Relaxed point defects in InN2Ga (P-4m2)

Each is one defect in a periodic cell, named by the atoms that it adds and removes. Nearby atoms may have rearranged, and its site needn't be the most stable one. Unless it was free, the lattice is the bulk crystal's, which may come from another functional.

One interstitial In atom (Ga40In41N80, charge +2, atomic moments summing to 0.7 μB), loosely relaxed in r2SCAN:
161
Lattice="6.6853 6.6853 0 -6.6853 6.6853 0 0 0 23.9182" pbc="T T T"
In 1.671 1.675 0.001
In 0.058 6.743 0.001
In 3.284 6.743 0.002
In 0.059 9.97 0.001
In 3.284 9.971 0.001
In -3.083 10.284 -0.002
N -0.005 1.67 1.297
N -3.339 8.354 1.296
N -3.322 4.92 1.395
N -0.021 5.107 1.396
N 3.363 5.106 1.395
N -0.001 8.357 1.369
N 3.341 8.357 1.369
N -0.022 11.606 1.395
In 1.671 5.029 2.716
In -1.649 8.358 2.722
In 1.67 8.353 2.726
In 4.989 8.358 2.721
In 1.671 11.678 2.715
In -1.672 5.015 2.774
In 5.013 5.015 2.774
In -5.015 8.353 2.905
N -1.658 3.327 4.04
N -1.687 6.703 4.04
N 1.671 6.686 4.036
N 5.028 6.703 4.04
N -1.687 10.013 4.04
N 1.671 10.022 4.035
N 1.67 3.388 4.065
N -5.015 6.633 4.066
In -0.011 3.349 5.41
In -3.333 6.678 5.41
In 0.002 6.691 5.382
In 3.339 6.691 5.381
In 6.674 6.678 5.41
In -3.333 10.035 5.41
In 0.002 10.021 5.381
In 3.339 10.021 5.382
N 0.003 1.671 6.706
N -3.342 5.002 6.703
N -0.003 5.025 6.703
N 3.344 5.025 6.703
N -3.347 8.356 6.707
N -0.002 8.356 6.7
N 3.342 8.356 6.7
N -0.003 11.687 6.703
Ga 1.671 1.671 7.768
Ga -1.672 5.014 7.765
Ga 1.67 5.019 7.762
Ga 5.013 5.014 7.765
Ga -1.67 8.356 7.762
Ga 1.67 8.356 7.758
Ga 5.01 8.356 7.762
Ga 1.67 11.694 7.762
N -1.672 3.342 8.8
N 1.67 3.345 8.8
N -5.015 6.682 8.799
N -1.673 6.686 8.801
N 1.67 6.688 8.801
N 5.014 6.685 8.8
N -1.673 10.027 8.8
N 1.67 10.026 8.801
Ga -0.001 0 9.86
Ga -0.001 3.343 9.86
Ga 3.341 3.343 9.86
Ga -3.344 6.685 9.86
Ga -0.001 6.686 9.86
Ga 3.341 6.686 9.86
Ga -0.001 10.028 9.86
Ga 3.341 10.027 9.86
N 0 1.671 10.906
N -3.344 5.014 10.906
N -0.001 5.015 10.906
N 3.341 5.014 10.906
N -3.345 8.357 10.906
N -0.002 8.357 10.907
N 3.341 8.357 10.907
N -0.001 11.699 10.906
Ga -1.673 1.672 11.959
Ga 1.67 1.672 11.959
Ga -5.015 5.014 11.959
Ga -1.673 5.014 11.959
Ga 1.67 5.014 11.959
Ga 5.013 5.015 11.959
Ga -1.673 8.357 11.959
Ga 1.67 8.357 11.959
N -1.673 3.343 13.012
N 1.67 3.343 13.011
N -5.015 6.687 13.011
N -1.672 6.686 13.012
N 1.67 6.685 13.011
N 5.012 6.686 13.012
N -1.672 10.029 13.011
N 1.67 10.029 13.011
Ga -0.002 0.001 14.057
Ga -3.345 3.343 14.058
Ga -0.001 3.343 14.058
Ga 3.342 3.343 14.058
Ga -3.343 6.687 14.058
Ga -0.001 6.686 14.058
Ga 3.341 6.686 14.057
Ga -0.001 10.029 14.058
N -0.004 1.672 15.118
N -3.344 5.016 15.117
N -0.001 5.014 15.117
N 3.341 5.015 15.117
N -3.341 8.358 15.118
N 0.002 8.358 15.116
N 3.339 8.358 15.117
N 0 11.701 15.117
Ga 1.67 1.673 16.15
Ga -1.673 5.015 16.153
Ga 1.67 5.018 16.155
Ga 5.013 5.015 16.153
Ga -1.667 8.358 16.155
Ga 1.67 8.358 16.159
Ga 5.008 8.358 16.155
Ga 1.67 11.698 16.156
N -1.684 3.346 17.214
N 1.67 3.34 17.212
N -5.015 6.69 17.211
N -1.661 6.684 17.214
N 1.67 6.686 17.217
N 5.002 6.685 17.214
N -1.661 10.031 17.214
N 1.67 10.03 17.217
In -0.008 3.354 18.508
In 3.349 3.354 18.507
In -3.336 6.677 18.508
In 0.005 6.69 18.535
In 3.336 6.689 18.535
In 6.677 6.676 18.508
In 0.006 10.026 18.535
In 3.335 10.026 18.535
N -0.05 1.673 19.854
N -3.362 5.03 19.878
N 0.015 5.001 19.878
N 3.325 5.001 19.878
N -3.293 8.358 19.853
N 0.004 8.358 19.884
N 3.339 8.358 19.883
N 0.017 11.715 19.878
In 1.671 1.675 21.014
In -1.674 5.015 21.142
In 5.014 5.013 21.142
In 1.67 5.041 21.195
In -1.653 8.356 21.201
In 1.672 8.359 21.193
In 4.995 8.355 21.202
In 1.67 11.677 21.196
N -1.771 3.363 22.521
N -1.574 6.664 22.523
N 4.914 6.663 22.522
N -1.573 10.048 22.522
N 1.67 3.352 22.626
N -5.016 6.681 22.627
N 1.671 6.687 22.552
N 1.671 10.031 22.552
In -0.264 3.601 23.916
In -3.085 6.428 23.916
In 6.424 6.428 23.916

N in place of one Ga atom (Ga39In40N81, charge +1, atomic moments summing to 0.8 μB), loosely relaxed in r2SCAN:
160
Lattice="6.6853 6.6853 0 -6.6853 6.6853 0 0 0 23.9182" pbc="T T T"
In -0.004 3.323 -0.001
In -3.331 6.653 0.006
In 0 6.659 0.011
In 3.35 6.661 0.01
In -3.345 10.011 -0.001
In -0.01 9.998 0.002
In 3.347 9.999 0.002
In -0.004 13.336 0.006
N -0.001 1.646 1.331
N -3.339 8.334 1.331
N -3.314 4.976 1.359
N 0.001 4.987 1.358
N 3.342 4.989 1.359
N -0.009 8.333 1.356
N 3.353 8.334 1.356
N -0.028 11.66 1.359
In -5.013 8.331 2.641
In 1.671 11.647 2.636
In -1.651 4.952 2.703
In 1.671 4.981 2.682
In -1.687 8.317 2.671
In 1.672 8.319 2.663
In 5.032 8.318 2.671
In -1.691 11.637 2.703
N 1.672 3.293 4.006
N -5.014 6.643 3.952
N -1.687 6.653 4.022
N 1.672 6.66 4.017
N 5.031 6.654 4.022
N 1.672 9.994 4.008
N -1.587 3.266 4.074
N -1.754 9.951 4.074
In -3.38 6.621 5.294
In -0.006 6.65 5.332
In 3.349 6.65 5.333
In -0.021 9.987 5.308
In 3.365 9.987 5.308
In 0.038 13.307 5.296
In 0.094 3.282 5.418
In 3.25 3.282 5.418
N -3.327 4.981 6.646
N -0.014 11.666 6.646
N 0.008 4.99 6.676
N 3.336 4.99 6.676
N -0.062 8.336 6.671
N 3.405 8.337 6.671
N 0.427 1.514 6.828
N -3.769 8.198 6.83
N -5.011 7.977 7.527
Ga 1.672 11.662 7.625
Ga -1.661 5.005 7.706
Ga 5.005 5.005 7.706
Ga 1.672 8.37 7.717
Ga -1.644 1.664 7.8
Ga 1.672 5.03 7.766
Ga -1.699 8.349 7.8
N -5.013 6.874 8.497
N 1.673 10.059 8.748
N -1.648 3.349 8.771
N -1.669 6.679 8.762
N 1.672 6.739 8.771
N 5.014 6.679 8.761
N -1.694 10.034 8.771
N 1.672 3.492 8.858
Ga -0.002 0.087 9.781
Ga -3.342 3.369 9.823
Ga 0.049 3.387 9.829
Ga 3.295 3.387 9.829
Ga 0.012 6.712 9.846
Ga 3.332 6.711 9.846
Ga -3.338 6.773 9.782
Ga 0.002 10.055 9.822
N -3.375 5.085 10.816
N 0.035 11.77 10.816
N 0.008 1.702 10.874
N -0.018 5.064 10.907
N 3.363 5.064 10.907
N -3.348 8.388 10.875
N -0.001 8.395 10.882
N 3.346 8.395 10.882
Ga -5.013 5.057 11.941
Ga -1.691 5.067 11.938
Ga 5.036 5.067 11.938
Ga -1.665 1.706 11.951
Ga 1.672 1.7 11.953
Ga 1.672 5.047 11.953
Ga -1.675 8.391 11.951
Ga 1.672 8.389 11.957
N -1.681 3.387 12.988
N 1.672 3.371 13
N -5.013 6.715 13.006
N -1.68 6.724 13.007
N 1.672 6.721 13.009
N 5.025 6.724 13.007
N -1.659 10.072 12.987
N 1.672 10.071 12.993
Ga 0.004 0.029 14.081
Ga -3.344 3.371 14.073
Ga -0.004 3.375 14.067
Ga 3.349 3.375 14.067
Ga -3.345 6.714 14.08
Ga -0.003 6.71 14.074
Ga 3.348 6.71 14.074
Ga 0.003 10.057 14.073
N -0.001 1.704 15.126
N -3.342 5.039 15.13
N -0.001 5.039 15.129
N 3.345 5.039 15.128
N -3.34 8.389 15.126
N 0 8.384 15.126
N 3.344 8.384 15.126
N 0.001 11.724 15.13
Ga -1.671 1.693 16.198
Ga 1.672 1.698 16.195
Ga -5.013 5.033 16.198
Ga -1.671 5.033 16.199
Ga 1.672 5.033 16.196
Ga 5.015 5.033 16.199
Ga -1.671 8.378 16.198
Ga 1.672 8.376 16.196
N -1.67 3.362 17.249
N 1.672 3.364 17.249
N -5.014 6.708 17.242
N -1.672 6.705 17.247
N 1.671 6.704 17.245
N 5.015 6.706 17.247
N -1.671 10.047 17.25
N 1.672 10.046 17.248
In 0.002 0.013 18.589
In -3.342 3.353 18.591
In 0.002 3.352 18.592
In 3.342 3.353 18.592
In -3.345 6.697 18.589
In 0.001 6.697 18.589
In 3.342 6.697 18.589
In 0.001 10.038 18.59
N 0.005 1.68 19.927
N -3.346 5.024 19.923
N 0.001 5.025 19.923
N 3.341 5.025 19.923
N -3.345 8.365 19.927
N 0.002 8.366 19.926
N 3.342 8.366 19.926
N 0.001 11.71 19.923
In -1.672 5.008 21.249
In 1.671 5.011 21.255
In -5.013 8.346 21.263
In -1.671 8.349 21.254
In 1.672 8.348 21.259
In 5.016 8.349 21.253
In -1.672 11.695 21.251
In 1.671 11.689 21.256
N -1.673 3.336 22.589
N 1.669 3.339 22.593
N -5.01 6.668 22.606
N -1.665 6.675 22.594
N 1.675 6.678 22.605
N 5.014 6.677 22.594
N -1.676 10.022 22.589
N 1.668 10.019 22.602

N in place of one In atom (Ga40In39N81, charge +2), loosely relaxed in r2SCAN:
160
Lattice="6.6853 6.6853 0 -6.6853 6.6853 0 0 0 23.9182" pbc="T T T"
N 0 0.001 -0.002
In -3.342 3.345 0.001
In 3.343 3.345 0.001
In 0 6.686 0.001
In -3.471 6.688 0.056
In 3.47 6.687 0.054
N -0.001 1.22 0.922
N 0 12.149 0.923
N -0.001 4.915 1.271
N -3.358 5.004 1.324
N 3.359 5.003 1.324
N -3.359 8.372 1.324
N 3.359 8.37 1.323
N 0.001 8.457 1.273
In -1.669 5.001 2.633
In 1.669 5.001 2.632
In -5.046 5.083 2.582
In 5.047 5.082 2.582
In -5.047 8.289 2.582
In 5.046 8.289 2.583
In -1.67 8.371 2.632
In 1.671 8.37 2.632
N -1.637 3.287 3.895
N 1.637 3.287 3.894
N -1.666 6.686 3.937
N 1.666 6.685 3.937
N -1.638 10.084 3.896
N 1.638 10.084 3.895
N -5.041 6.686 3.955
N 5.041 6.685 3.955
In -3.342 3.342 5.243
In 3.342 3.343 5.244
In 0 0 5.332
In 0 3.331 5.292
In -3.343 6.685 5.285
In 0 6.686 5.297
In 3.342 6.686 5.284
In 0 10.04 5.292
N 0 1.678 6.635
N -3.341 5.001 6.598
N 0 5.007 6.613
N 3.339 5.003 6.598
N -3.34 8.368 6.598
N 0 8.364 6.614
N 3.34 8.368 6.598
N 0 11.693 6.635
Ga -1.677 1.678 7.693
Ga 1.676 1.678 7.693
Ga -5.009 5.008 7.693
Ga -1.673 5.01 7.686
Ga 1.673 5.01 7.686
Ga 5.009 5.008 7.693
Ga -1.673 8.361 7.686
Ga 1.673 8.361 7.686
N -5.007 6.685 8.742
N -1.673 6.686 8.74
N 1.673 6.686 8.739
N 5.007 6.686 8.742
N -1.675 3.345 8.751
N 1.675 3.346 8.751
N -1.675 10.026 8.751
N 1.675 10.026 8.751
Ga 0 0 9.816
Ga -3.343 3.343 9.83
Ga 0 3.343 9.825
Ga 3.342 3.343 9.83
Ga -3.341 6.686 9.825
Ga 0 6.686 9.818
Ga 3.341 6.686 9.825
Ga 0 10.028 9.825
N 0 1.669 10.884
N -3.343 5.016 10.89
N 0 5.017 10.886
N 3.342 5.016 10.89
N -3.343 8.355 10.89
N 0 8.354 10.886
N 3.342 8.355 10.89
N 0 11.702 10.884
Ga -1.67 1.67 11.958
Ga 1.67 1.671 11.958
Ga -5.016 5.016 11.958
Ga -1.67 5.015 11.958
Ga 1.67 5.016 11.958
Ga 5.015 5.016 11.958
Ga -1.67 8.356 11.958
Ga 1.67 8.356 11.958
N -1.669 3.343 13.027
N 1.669 3.343 13.027
N -5.017 6.686 13.032
N -1.669 6.686 13.03
N 1.668 6.686 13.03
N 5.016 6.686 13.032
N -1.67 10.028 13.026
N 1.669 10.028 13.027
Ga 0 0.001 14.1
Ga -3.343 3.343 14.086
Ga 0 3.345 14.092
Ga 3.343 3.343 14.087
Ga -3.342 6.686 14.092
Ga 0 6.686 14.098
Ga 3.342 6.686 14.092
Ga 0 10.026 14.092
N 0 1.68 15.175
N -3.34 5.011 15.165
N 0 5.013 15.177
N 3.34 5.011 15.165
N -3.34 8.361 15.165
N 0 8.359 15.177
N 3.339 8.361 15.166
N -0.001 11.693 15.174
Ga -1.678 1.678 16.224
Ga 1.678 1.678 16.224
Ga -5.008 5.009 16.224
Ga -1.675 5.014 16.231
Ga 1.675 5.014 16.231
Ga 5.007 5.009 16.224
Ga -1.675 8.359 16.231
Ga 1.675 8.359 16.231
N -1.684 3.346 17.318
N 1.684 3.346 17.318
N -5.007 6.687 17.281
N -1.678 6.686 17.304
N 1.678 6.686 17.304
N 5.007 6.686 17.281
N -1.684 10.027 17.319
N 1.683 10.026 17.318
In 0 0.001 18.583
In 0 3.345 18.63
In -3.355 6.687 18.626
In 0 6.687 18.62
In 3.355 6.686 18.625
In 0 10.029 18.63
In -3.343 3.345 18.673
In 3.342 3.344 18.673
N 0 1.645 19.96
N -3.399 5.049 20.022
N 0 5.02 19.981
N 3.4 5.048 20.023
N -3.4 8.325 20.023
N 3.399 8.325 20.022
N 0 8.354 19.982
N 0 11.728 19.961
In -1.602 1.641 21.333
In 1.601 1.64 21.334
In -1.685 5.018 21.284
In 1.685 5.017 21.284
In -1.686 8.356 21.284
In 1.685 8.356 21.284
In -1.601 11.733 21.334
In 1.602 11.732 21.334
N -1.685 3.328 22.594
N 1.685 3.327 22.593
N -1.771 6.687 22.65
N 1.77 6.687 22.649
N -1.685 10.046 22.594
N 1.686 10.046 22.594
N -5.472 6.686 22.998
N 5.472 6.687 22.999
In 0 3.218 23.861
In 0 10.153 23.861

N in place of one In atom (Ga40In39N81, charge +1, atomic moments summing to 0.7 μB), loosely relaxed in r2SCAN:
160
Lattice="6.6853 6.6853 0 -6.6853 6.6853 0 0 0 23.9182" pbc="T T T"
In -3.342 3.345 0.002
In 3.343 3.344 0.002
In 0 6.686 0.002
In -3.47 6.688 0.055
In 3.469 6.687 0.055
N 0 1.222 0.916
N 0 12.148 0.917
N 0 4.918 1.275
N -3.362 5.004 1.326
N 3.362 5.003 1.327
N -3.362 8.371 1.327
N 3.362 8.37 1.326
N 0 8.453 1.276
In -1.67 5.001 2.629
In 1.67 5.002 2.629
In -5.06 5.076 2.576
In 5.06 5.076 2.575
In -5.06 8.295 2.576
In 5.059 8.294 2.576
In -1.671 8.371 2.629
In 1.671 8.37 2.629
N -1.641 3.291 3.904
N 1.641 3.292 3.904
N -1.667 6.686 3.942
N 1.668 6.686 3.942
N -1.643 10.08 3.905
N 1.641 10.08 3.905
N -5.04 6.685 3.953
N 5.04 6.685 3.953
In -3.343 3.342 5.241
In 3.341 3.344 5.243
In 0 0 5.32
In -0.001 3.334 5.286
In -3.346 6.685 5.277
In 0 6.686 5.29
In 3.345 6.685 5.277
In -0.001 10.038 5.286
N 0 1.677 6.636
N -3.341 5.003 6.604
N -0.001 5.009 6.618
N 3.341 5.005 6.605
N -3.341 8.366 6.604
N 0 8.363 6.619
N 3.341 8.367 6.604
N 0 11.694 6.637
Ga -1.677 1.677 7.688
Ga 1.676 1.677 7.688
Ga -5.009 5.009 7.688
Ga -1.674 5.011 7.682
Ga 1.673 5.011 7.682
Ga 5.009 5.009 7.688
Ga -1.674 8.36 7.682
Ga 1.674 8.36 7.682
N -5.008 6.686 8.746
N -1.673 6.686 8.744
N 1.673 6.686 8.744
N 5.008 6.686 8.746
N -1.675 3.345 8.753
N 1.674 3.345 8.754
N -1.674 10.026 8.754
N 1.675 10.026 8.753
Ga 0 0 9.815
Ga -3.343 3.343 9.827
Ga 0 3.343 9.822
Ga 3.342 3.343 9.827
Ga -3.341 6.686 9.823
Ga 0 6.686 9.816
Ga 3.341 6.686 9.823
Ga 0 10.028 9.822
N 0 1.669 10.887
N -3.343 5.016 10.891
N 0 5.017 10.888
N 3.342 5.016 10.891
N -3.343 8.356 10.891
N 0 8.355 10.887
N 3.342 8.356 10.891
N 0 11.702 10.887
Ga -1.67 1.671 11.958
Ga 1.67 1.671 11.958
Ga -5.015 5.016 11.958
Ga -1.671 5.015 11.958
Ga 1.67 5.015 11.958
Ga 5.015 5.016 11.958
Ga -1.67 8.356 11.958
Ga 1.67 8.356 11.958
N -1.67 3.343 13.027
N 1.67 3.343 13.026
N -5.016 6.686 13.031
N -1.669 6.686 13.029
N 1.669 6.686 13.03
N 5.016 6.686 13.031
N -1.67 10.029 13.026
N 1.669 10.029 13.027
Ga 0 0.001 14.101
Ga -3.343 3.343 14.089
Ga 0 3.345 14.094
Ga 3.343 3.343 14.089
Ga -3.342 6.686 14.094
Ga 0 6.686 14.1
Ga 3.342 6.686 14.094
Ga 0 10.027 14.094
N 0 1.679 15.172
N -3.34 5.011 15.163
N 0 5.013 15.174
N 3.34 5.012 15.163
N -3.34 8.36 15.163
N 0 8.359 15.174
N 3.34 8.361 15.164
N 0 11.693 15.172
Ga -1.678 1.677 16.228
Ga 1.678 1.677 16.228
Ga -5.008 5.01 16.227
Ga -1.675 5.013 16.234
Ga 1.675 5.013 16.234
Ga 5.008 5.01 16.228
Ga -1.675 8.359 16.234
Ga 1.675 8.359 16.234
N -1.682 3.346 17.313
N 1.681 3.346 17.312
N -5.008 6.686 17.279
N -1.678 6.686 17.299
N 1.677 6.686 17.299
N 5.008 6.686 17.279
N -1.682 10.027 17.314
N 1.681 10.027 17.312
In 0 0.001 18.594
In 0.001 3.342 18.637
In -3.354 6.687 18.63
In 0 6.687 18.627
In 3.353 6.687 18.631
In 0 10.03 18.637
In -3.344 3.345 18.674
In 3.341 3.345 18.674
N 0 1.646 19.961
N -3.397 5.046 20.014
N 0 5.019 19.978
N 3.397 5.046 20.015
N -3.396 8.329 20.014
N 3.397 8.329 20.014
N -0.001 8.354 19.979
N 0 11.726 19.962
In -1.606 1.635 21.338
In 1.607 1.635 21.338
In -1.687 5.016 21.289
In 1.686 5.016 21.289
In -1.687 8.356 21.29
In 1.686 8.357 21.289
In -1.607 11.739 21.34
In 1.607 11.738 21.338
N -1.684 3.326 22.592
N 1.685 3.326 22.592
N -1.772 6.686 22.647
N 1.771 6.687 22.646
N -1.684 10.047 22.593
N 1.685 10.047 22.592
N -5.471 6.687 22.993
N 5.47 6.687 22.993
N 0 0.002 23.907
In 0.001 3.219 23.867
In 0.001 10.152 23.867

N in place of one In atom (Ga40In39N81, charge -1, atomic moments summing to 0.7 μB), loosely relaxed in r2SCAN:
160
Lattice="6.6853 6.6853 0 -6.6853 6.6853 0 0 0 23.9182" pbc="T T T"
In -3.33 3.339 0.038
In 3.331 3.339 0.038
In -0.001 6.684 0.016
In -3.602 6.707 0.08
In 3.601 6.708 0.08
In 0 10.153 0.1
N -0.006 1.26 0.247
N 0 4.919 1.302
N -3.372 5.018 1.342
N 3.372 5.018 1.341
N -0.001 8.345 1.335
N -3.502 8.373 1.396
N 3.501 8.373 1.397
N 0.001 11.767 1.404
In -1.726 8.341 2.647
In 1.725 8.341 2.648
In -1.407 1.624 2.665
In 1.407 1.624 2.666
In -1.686 4.975 2.659
In 1.687 4.975 2.659
In -1.629 11.678 2.698
In 1.629 11.678 2.698
N -1.678 3.337 4.016
N 1.679 3.337 4.016
N -4.995 6.653 4.045
N -1.667 6.662 3.976
N 1.667 6.662 3.976
N 4.996 6.653 4.044
N -1.684 9.98 4.019
N 1.684 9.98 4.019
In 0 3.345 5.325
In -3.326 6.668 5.329
In 0 6.675 5.306
In 3.326 6.668 5.329
In -3.35 10.013 5.334
In 0 10.002 5.32
In 3.35 10.012 5.334
In 0 13.35 5.339
N 0 1.665 6.676
N -3.338 5.001 6.69
N 0 5.016 6.679
N 3.339 5.001 6.69
N -3.338 8.339 6.687
N 0 8.335 6.678
N 3.339 8.339 6.687
N 0 11.672 6.683
Ga -1.669 5.007 7.721
Ga 1.669 5.007 7.721
Ga -5.014 8.347 7.716
Ga -1.669 8.345 7.721
Ga 1.67 8.346 7.72
Ga 5.015 8.347 7.717
Ga -1.672 11.688 7.719
Ga 1.672 11.688 7.719
N -1.669 3.333 8.792
N 1.669 3.333 8.792
N -5.016 6.676 8.792
N -1.671 6.677 8.797
N 1.671 6.677 8.797
N 5.016 6.676 8.792
N -1.67 10.017 8.794
N 1.671 10.017 8.794
Ga 0 3.336 9.84
Ga -3.344 6.68 9.839
Ga 0 6.68 9.843
Ga 3.344 6.68 9.839
Ga -3.343 10.021 9.838
Ga 0 10.022 9.841
Ga 3.344 10.021 9.838
Ga 0 13.365 9.84
N 0 1.666 10.911
N -3.343 5.009 10.91
N 0 5.008 10.911
N 3.344 5.009 10.909
N -3.344 8.351 10.91
N 0 8.352 10.912
N 3.344 8.352 10.91
N 0 11.694 10.91
Ga -1.671 1.67 11.962
Ga 1.671 1.67 11.962
Ga -1.672 5.011 11.961
Ga 1.672 5.011 11.961
Ga -1.672 8.354 11.961
Ga 1.672 8.355 11.961
Ga -1.671 11.697 11.961
Ga 1.671 11.697 11.961
N -1.671 3.342 13.027
N 1.671 3.342 13.028
N -5.015 6.684 13.027
N -1.672 6.683 13.026
N 1.672 6.684 13.026
N 5.015 6.685 13.027
N -1.672 10.027 13.026
N 1.671 10.027 13.026
Ga 0 0.004 14.086
Ga -3.343 3.345 14.083
Ga 0 3.347 14.084
Ga 3.342 3.345 14.083
Ga -3.344 6.688 14.083
Ga 0 6.687 14.082
Ga 3.344 6.688 14.083
Ga 0 10.029 14.083
N 0 1.68 15.149
N -3.343 5.018 15.144
N 0 5.018 15.147
N 3.342 5.017 15.145
N -3.343 8.36 15.144
N 0 8.358 15.145
N 3.343 8.361 15.144
N 0 11.702 15.144
Ga -1.673 1.684 16.208
Ga 1.673 1.684 16.208
Ga -5.014 5.018 16.204
Ga -1.673 5.025 16.207
Ga 1.672 5.024 16.207
Ga 5.014 5.017 16.204
Ga -1.673 8.36 16.205
Ga 1.673 8.36 16.205
N -5.01 6.694 17.247
N 5.01 6.694 17.247
N -1.681 3.36 17.267
N 1.681 3.36 17.267
N -1.667 6.694 17.265
N 1.666 6.693 17.265
N -1.673 10.03 17.255
N 1.673 10.03 17.255
In 0 0.008 18.575
In -3.355 3.376 18.613
In 0 3.392 18.595
In 3.355 3.375 18.612
In -3.346 6.709 18.595
In 0 6.708 18.622
In 3.346 6.709 18.594
In 0 9.999 18.592
N -0.001 1.693 19.885
N -3.319 8.372 19.932
N 3.316 8.372 19.933
N 0 11.692 19.873
N 0 5.045 19.966
N -3.392 5.06 19.953
N 3.391 5.06 19.953
N -0.001 8.363 19.981
In -1.67 1.724 21.199
In 1.669 1.725 21.198
In -1.709 5.082 21.274
In 1.709 5.083 21.274
In -1.679 8.367 21.325
In 1.677 8.368 21.325
In -1.602 11.664 21.259
In 1.601 11.667 21.26
N -1.716 3.363 22.532
N 1.718 3.364 22.531
N -5.458 6.705 22.616
N 5.457 6.699 22.616
N -1.663 10.056 22.631
N 1.663 10.057 22.631
N -1.826 6.704 22.68
N 1.824 6.705 22.68
N -0.003 0.405 23.215
In 0.002 3.376 23.78

Ga in place of one N atom (Ga41In40N79, charge +2), relaxed in r2SCAN:
160
Lattice="6.6853 6.6853 0 -6.6853 6.6853 0 0 0 23.9182" pbc="T T T"
In 3.152 6.5 0
In -3.324 6.736 0.042
In -0.052 6.715 0.025
In -3.324 9.976 0.041
In -0.051 9.995 0.025
In 3.152 10.214 -0.001
N 3.612 8.357 1.197
N 0.007 5.012 1.359
N 3.324 4.959 1.381
N -3.361 5.068 1.382
N -3.437 8.356 1.415
N 0.054 8.355 1.377
N 0.008 11.699 1.358
In 1.491 1.67 2.74
In -1.681 4.997 2.716
In 5.005 5.028 2.715
In -1.688 8.356 2.715
In 1.791 8.355 2.671
In -1.348 1.671 2.839
In -5.016 5.045 2.754
In 1.67 4.981 2.755
N -1.645 6.678 4.008
N 1.71 6.703 3.988
N -1.645 10.033 4.008
N 1.71 10.007 3.988
N 1.708 3.347 4.074
N -1.665 3.371 4.062
N -4.977 6.678 4.073
N 5.02 6.655 4.061
In 0.027 6.695 5.349
In 0.027 10.016 5.348
In -3.338 3.345 5.385
In 0.027 3.359 5.402
In -6.657 6.666 5.401
In -3.304 6.683 5.382
In 3.347 6.68 5.384
In -3.304 10.028 5.383
N 0.007 1.67 6.694
N -3.33 5.012 6.702
N 0.014 5.039 6.694
N 3.355 5.014 6.703
N -3.323 8.356 6.698
N 0.013 8.356 6.68
N 3.347 8.355 6.694
N 0.014 11.672 6.694
Ga -1.664 1.67 7.753
Ga -5.003 5.008 7.757
Ga -1.66 5.018 7.756
Ga 1.682 5.018 7.758
Ga -5.002 8.356 7.751
Ga -1.657 8.356 7.754
Ga 1.677 8.356 7.754
Ga -1.66 11.694 7.756
N -1.662 3.343 8.796
N 1.677 3.342 8.795
N -5.008 6.684 8.795
N -1.662 6.687 8.8
N 1.678 6.688 8.801
N 5.024 6.684 8.796
N -1.662 10.025 8.8
N 1.678 10.024 8.801
Ga -3.335 3.342 9.857
Ga 0.006 3.341 9.857
Ga -6.679 6.686 9.857
Ga -3.336 6.686 9.856
Ga 0.006 6.685 9.861
Ga 3.35 6.685 9.857
Ga -3.337 10.027 9.856
Ga 0.006 10.028 9.861
N 0.005 1.671 10.91
N -3.339 5.014 10.908
N 0.004 5.012 10.91
N 3.347 5.013 10.908
N -3.34 8.356 10.909
N 0.004 8.356 10.912
N 3.349 8.356 10.91
N 0.004 11.7 10.91
Ga -1.668 1.671 11.962
Ga -5.01 5.014 11.962
Ga -1.669 5.013 11.962
Ga 1.675 5.013 11.962
Ga -5.01 8.356 11.962
Ga -1.669 8.356 11.962
Ga 1.676 8.356 11.962
Ga -1.669 11.7 11.962
N -1.671 3.341 13.021
N 1.673 3.342 13.022
N -5.013 6.685 13.022
N -1.672 6.685 13.02
N 1.673 6.685 13.021
N 5.014 6.686 13.021
N -1.672 10.028 13.02
N 1.672 10.028 13.021
Ga 0 0.001 14.066
Ga -3.344 3.342 14.068
Ga 0 3.342 14.066
Ga 3.343 3.342 14.068
Ga -3.342 6.686 14.067
Ga -0.001 6.685 14.065
Ga 3.342 6.686 14.068
Ga -0.001 10.028 14.065
N 0 1.671 15.132
N -3.345 5.013 15.133
N -0.004 5.012 15.129
N 3.34 5.015 15.133
N -3.343 8.357 15.133
N -0.006 8.357 15.129
N 3.336 8.357 15.136
N -0.004 11.701 15.129
Ga 1.671 1.672 16.171
Ga -1.673 5.018 16.169
Ga 1.666 5.013 16.166
Ga 5.012 5.011 16.169
Ga -1.674 8.357 16.173
Ga 1.659 8.357 16.17
Ga 5.012 8.357 16.166
Ga 1.666 11.701 16.166
N -1.676 3.342 17.231
N 1.674 3.345 17.234
N -5.011 6.684 17.235
N -1.677 6.685 17.238
N 1.645 6.681 17.231
N 5.009 6.687 17.231
N -1.677 10.029 17.238
N 1.645 10.033 17.231
In 0 3.356 18.533
In 3.323 6.673 18.519
In 3.323 10.042 18.519
In 0 13.358 18.533
In -3.344 6.692 18.555
In -0.015 6.689 18.563
In -3.344 10.022 18.555
In -0.015 10.025 18.563
N 0.029 1.672 19.878
N -3.352 5.003 19.894
N -0.04 5.001 19.914
N 3.334 5.025 19.894
N -3.342 8.357 19.912
N -0.021 8.357 19.916
N 3.26 8.357 19.854
N -0.041 11.713 19.914
In 4.976 8.357 21.024
In -1.707 5.027 21.226
In 1.656 5.031 21.175
In 4.978 5.002 21.226
In -5.009 8.357 21.217
In -1.682 8.357 21.239
In 1.643 8.357 21.23
In 1.656 11.682 21.174
N 1.746 3.364 22.538
N -4.939 6.664 22.538
N -1.762 3.276 22.599
N -1.692 6.674 22.593
N 1.581 6.674 22.559
N 4.924 6.753 22.6
N -1.691 10.04 22.593
N 1.581 10.04 22.559
Ga -1.55 1.671 23.837
In 0.153 13.205 23.85
In 0.154 3.505 23.852
